Relaxed surfaces of Cs2S3La2 (P-6m2)

Miller indices refer to the conventional cell with roughly a = 4.3 Å, c = 33.2 Å. A slab's termination, or an adsorbate's site, needn't be the most stable one. Unless it was free, the lattice is the bulk crystal's, which may come from another functional.

A (0001) slab (8 Cs, 8 La and 12 S atoms, net moment 0.2 μB), relaxed in r2SCAN+rVV10 with the first 26 atoms held:
28
Lattice="4.2601 0 0 0 7.3788 0 0 0 48.5671" pbc="T T F"
Cs 0 0 13.022
Cs 2.13 3.689 13.022
S 2.13 1.23 15.322
S 0 4.919 15.322
La 0 2.46 16.902
La 2.13 6.149 16.902
S 0 0 18.582
S 2.13 3.689 18.582
La 2.13 1.23 20.277
La 0 4.919 20.277
S 0 2.46 21.802
S 2.13 6.149 21.802
Cs 0 0 24.284
Cs 2.13 3.689 24.284
S 0 2.46 26.765
S 2.13 6.149 26.765
La 2.13 1.23 28.29
La 0 4.919 28.29
S 0 0 29.985
S 2.13 3.689 29.985
La 0 2.46 31.665
La 2.13 6.149 31.665
S 2.13 1.23 33.245
S 0 4.919 33.245
Cs 0 0 35.545
Cs 2.13 3.689 35.545
Cs 2.13 1.23 8.19
Cs 0 4.919 40.377

A (0001) slab (4 Cs, 4 La and 6 S atoms), relaxed in r2SCAN+rVV10 with the first 10 atoms held:
14
Lattice="4.2601 0 0 -2.1301 3.6894 0 0 0 43.7353" pbc="T T F"
Cs 0 0 13.022
S 2.13 1.23 15.322
La 0 2.46 16.902
S 0 0 18.582
La 2.13 1.23 20.277
S 0 2.46 21.802
Cs 0 0 24.284
S 0 2.46 26.765
La 2.13 1.23 28.29
S 0 0 29.985
Cs 2.13 1.23 7.932
La 0 2.46 31.66
S 2.13 1.23 33.253
Cs 0 0 35.513
